Relaxed structures: amorphous SiO2/HfO2 with an oxide layer of 75% Bi and 25% Th

Each slab has the added oxide between SiO2 below and HfO2 above. Learned potentials melted, quenched and relaxed it. DFT then relaxed only its middle, for up to 12 steps.

A slab (Bi6Hf24O109Si24Th2), relaxed in r2SCAN:
165
Lattice="10.5 0 0 0 10.5 0 0 0 30" pbc="T T F"
O 7.371 4.934 5.409
O 4.651 5.591 5.381
O 2.756 3.813 5.617
O 6.246 7.569 5.596
O 1.428 1.684 5.656
O 9.384 2.866 5.651
O 9.777 0.232 5.92
Si 6.162 5.963 5.898
O 4.251 1.66 6.083
Si 10.389 1.69 6.224
Si 8.045 3.649 6.237
Si 3.29 5.213 6.2
O 2.093 6.323 6.212
O 6.211 10.37 6.222
Si 2.782 2.344 6.305
O 6.855 2.518 6.261
O 8.3 8.687 6.369
Si 6.706 8.83 6.542
O 0.492 8.458 6.559
Si 5.757 1.38 6.696
Si 9.676 9.382 6.804
Si 1.117 7.121 7.25
O 6.214 5.723 7.503
O 8.59 4.231 7.677
O 3.717 4.89 7.73
O 10.267 6.33 7.736
O 10.495 1.789 7.856
O 2.528 2.356 7.924
O 6.161 8.542 8.039
O 5.701 1.542 8.309
O 9.468 9.701 8.375
O 0.676 4.146 8.541
Si 9.78 4.975 8.503
Si 5.046 5.304 8.535
O 2.06 7.514 8.522
Si 1.121 2.605 8.698
O 3.884 9.148 9.196
Si 5.202 8.199 9.262
O 5.549 4.071 9.428
O 4.736 6.622 9.403
Si 5.81 2.456 9.621
Si 2.408 8.602 9.71
O 1.151 9.63 9.839
Si 10.016 9.807 9.903
O 9.254 5.215 10.006
O 1.256 2.258 10.241
O 7.344 2.438 10.179
O 9.443 0.702 10.547
O 4.666 1.949 10.636
O 6.11 8.245 10.593
O 9.388 8.636 10.841
O 6.913 0.132 11.019
Si 8.042 1.288 11.101
O 2.835 8.104 11.207
Si 9.668 5.453 11.569
Bi 1.657 3.688 11.829
O 0.606 6.148 11.761
Si 6.377 9.334 11.761
Bi 5.758 5.553 11.929
O 4.226 4.096 12.053
Si 4.315 2.447 12.153
O 8.548 6.495 12.162
Si 8.947 8.092 12.323
O 9.788 4.021 12.367
O 4.93 9.509 12.457
O 8.107 1.821 12.629
Si 3.759 8.344 12.557
O 2.882 2.049 12.75
O 7.514 8.761 12.751
O 4.453 6.926 12.949
O 5.528 1.873 13.046
O 6.936 4.193 13.071
Si 6.918 2.62 13.424
O 10.042 8.329 13.453
O 2.808 8.899 13.719
Bi 1.179 7.061 13.838
O 1.379 4.214 14.115
Bi 9.757 3.865 14.672
O 10.225 1.906 14.908
O 7.11 2.458 15.019
O 4.63 3.517 15.144
Bi 2.602 3.107 15.519
O 0.258 6.387 15.684
Th 3.614 9.838 15.782
O 1.825 0.552 16.031
Si 5.812 2.791 16.023
O 2.672 7.939 16.286
O 5.268 1.386 16.638
Hf 10.48 0.906 16.663
O 5.638 9.005 16.899
O 6.385 3.893 17.048
O 2.356 4.701 16.96
O 9.599 9.682 16.957
Bi 6.7 7.223 17.141
Hf 1.513 6.66 17.201
O 9.901 2.712 17.509
O 3.48 10.341 17.996
O 5.49 6.293 18.535
Th 5.657 0.05 18.695
O 0.9 8.11 18.675
O 0.662 0.248 18.78
O 7.988 0.192 18.824
O 0.561 5.472 18.776
O 2.949 6.451 18.793
O 7.783 7.928 18.837
O 8.106 5.101 18.937
Hf 9.49 9.313 18.94
Hf 6.119 4.274 18.968
Hf 2.613 4.389 19.028
O 4.301 3.512 19.083
Hf 9.777 3.906 19.068
Hf 2.473 9.357 19.401
O 1.292 3.006 19.512
O 6.826 2.532 19.563
O 4.522 8.715 19.698
Hf 4.242 6.863 20.337
Hf 8.079 6.508 20.429
Hf 0.745 1.36 20.498
O 9.511 2.577 20.517
Hf 0.879 6.729 20.466
O 9.648 7.837 20.498
Hf 7.925 1.264 20.558
O 2.397 0.199 20.839
O 6.119 5.612 20.838
O 9.647 0.008 20.875
O 6.272 0.098 20.896
O 2.585 5.285 20.908
O 9.681 5.328 20.945
O 2.455 7.928 20.878
O 0.862 1.3 22.587
O 4.357 1.298 22.581
O 7.866 1.301 22.579
O 0.863 6.548 22.583
O 4.36 6.549 22.583
O 7.863 6.552 22.581
O 0.861 4.026 22.777
O 4.358 4.028 22.772
O 7.859 4.03 22.773
O 0.863 9.275 22.775
O 4.359 9.277 22.779
O 7.862 9.281 22.775
Hf 2.609 5.147 23.068
Hf 6.109 5.146 23.066
Hf 9.61 5.146 23.066
Hf 2.61 10.396 23.072
Hf 6.11 10.395 23.066
Hf 9.614 10.397 23.067
Hf 0.86 2.562 24.168
Hf 4.358 2.561 24.162
Hf 7.86 2.56 24.161
Hf 0.861 7.811 24.166
Hf 4.36 7.81 24.167
Hf 7.861 7.813 24.163
O 2.611 1.273 24.541
O 6.111 1.271 24.532
O 9.61 1.272 24.538
O 2.61 6.521 24.538
O 6.112 6.522 24.535
O 9.611 6.523 24.535
O 2.61 3.714 24.594
O 6.107 3.711 24.588
O 9.608 3.713 24.592
O 2.609 8.963 24.599
O 6.111 8.963 24.592
O 9.611 8.964 24.592

A slab (Bi6Hf24O109Si24Th2), relaxed in r2SCAN:
165
Lattice="10.5 0 0 0 10.5 0 0 0 30" pbc="T T F"
O 0.847 8.879 5.273
O 0.932 1.259 5.488
O 0.265 6.257 5.6
O 2.784 7.264 5.615
Si 1.23 7.497 6.043
Si 0.783 10.255 6.124
O 1.045 3.868 6.193
O 5.348 8.243 6.225
O 8.918 4.305 6.262
O 4.71 5.647 6.353
Si 10.377 4.962 6.506
Si 4.135 7.156 6.472
Si 1.398 2.364 6.617
O 9.794 10.191 6.72
O 8.168 1.87 6.843
O 2.973 2.084 6.919
O 4.761 0.127 7.009
O 6.418 3.913 7.04
O 2.071 10.156 7.142
Si 7.937 3.423 7.217
O 7.31 9.97 7.225
Si 5.804 9.42 7.293
Si 8.584 0.428 7.467
Si 3.33 0.616 7.548
Si 5.347 4.935 7.668
O 1.03 7.616 7.672
O 0.608 2.029 7.998
O 3.703 7.353 8.031
O 10.328 5.417 8.069
O 4.253 4.157 8.578
O 5.888 6.121 8.69
O 8.192 3.64 8.79
Si 0.256 6.779 8.837
O 5.713 8.797 8.797
O 9.165 0.664 8.989
Si 4.938 7.411 9.087
O 3.46 0.611 9.156
Si 0.038 1.434 9.384
O 9.451 7.521 9.531
O 1.334 6.56 10.002
Si 3.963 3.836 10.134
O 1.177 0.65 10.265
O 10.17 2.656 10.324
O 2.68 2.85 10.296
Si 8.736 3.352 10.291
Si 2.712 1.241 10.426
O 5.271 2.984 10.516
O 4.368 7.461 10.589
O 7.653 2.427 11.056
Si 8.905 7.839 11.064
Bi 1.631 8.274 11.126
O 7.959 9.131 11.123
O 9.018 4.664 11.176
O 3.825 5.033 11.19
Si 6.308 2.981 11.734
O 7.87 6.765 11.737
O 3.445 0.741 11.777
Si 4.005 6.495 11.883
O 10.232 7.996 12.009
O 5.846 10.156 12.234
O 6.667 4.439 12.341
Si 8.056 5.282 12.305
O 2.587 7.043 12.48
Si 7.421 9.764 12.546
O 8.393 0.528 12.73
Si 4.762 0.705 12.771
O 5.548 2.14 12.888
O 5.075 6.642 13.032
O 9.81 3.125 13.601
O 8.563 5.387 13.865
O 7.411 8.781 13.851
Bi 9.782 1.109 14.129
O 4.245 0.385 14.245
Si 9.633 4.338 14.658
O 0.48 5.199 14.93
Th 6.226 7.035 14.879
Bi 0.753 7.277 14.854
O 8.078 1.306 15.302
O 5.764 5.033 15.434
O 2.202 9.807 15.441
Si 3.226 0.593 15.522
O 2.623 2.069 15.549
Bi 5.246 3.1 15.773
O 9.133 3.76 16.077
O 9.772 7.666 16.267
O 4.587 7.673 16.468
Bi 8.414 9.441 16.596
O 1.843 7.139 16.677
O 4.076 0.182 16.877
O 10.05 0.689 16.978
O 7.085 7.612 16.969
Hf 2.99 8.804 17.011
Hf 8.346 2.183 17.061
Bi 1.825 3.584 17.237
O 3.937 3.758 17.329
O 6.588 3.241 17.485
O 7.028 0.516 17.673
Hf 5.592 7.321 18.321
Th 0.178 7.036 18.454
O 1.561 9.286 18.471
O 9.283 5.454 18.722
O 9.33 9.232 18.718
O 1.735 2.053 18.76
O 4.198 5.833 18.828
O 4.135 8.921 18.775
Hf 5.524 0.136 18.926
Hf 0.222 0.462 18.937
O 9.289 2.066 18.872
O 1.599 5.107 18.931
Hf 5.317 4.042 18.972
O 4.692 1.964 19.151
O 6.592 5.771 19.166
O 6.532 8.717 19.424
Hf 3.046 1.846 20.346
O 6.827 3.581 20.3
Hf 8.206 5.365 20.31
Hf 2.889 5.766 20.337
O 1.558 7.367 20.325
O 6.923 0.491 20.384
Hf 2.753 9.026 20.381
Hf 8.169 9.204 20.407
O 1.656 0.296 20.527
Hf 8.152 2.12 20.5
O 3.832 3.853 20.691
O 4.165 0.161 20.821
O 9.477 0.313 20.823
O 9.003 7.305 20.759
O 4.059 7.389 20.942
O 9.346 3.785 20.974
O 2.918 2.062 22.522
O 8.165 2.06 22.518
O 2.913 5.553 22.524
O 8.162 5.553 22.526
O 2.916 9.052 22.525
O 8.165 9.05 22.524
O 0.19 2.056 22.718
O 5.442 2.055 22.714
O 0.188 5.555 22.727
O 5.439 5.554 22.721
O 0.19 9.053 22.721
O 5.44 9.053 22.718
Hf 4.328 0.305 23.008
Hf 9.579 0.305 23.005
Hf 4.325 3.804 23.006
Hf 9.575 3.804 23.011
Hf 4.325 7.302 23.008
Hf 9.575 7.304 23.014
Hf 1.663 2.055 24.106
Hf 6.912 2.055 24.102
Hf 1.661 5.553 24.11
Hf 6.91 5.553 24.109
Hf 1.661 9.053 24.109
Hf 6.91 9.053 24.107
O 0.515 0.305 24.532
O 2.956 0.306 24.477
O 5.765 0.306 24.532
O 8.204 0.307 24.472
O 0.513 3.803 24.538
O 2.953 3.804 24.48
O 5.763 3.803 24.532
O 8.204 3.803 24.482
O 0.513 7.306 24.541
O 2.953 7.303 24.479
O 5.762 7.305 24.534
O 8.203 7.304 24.484
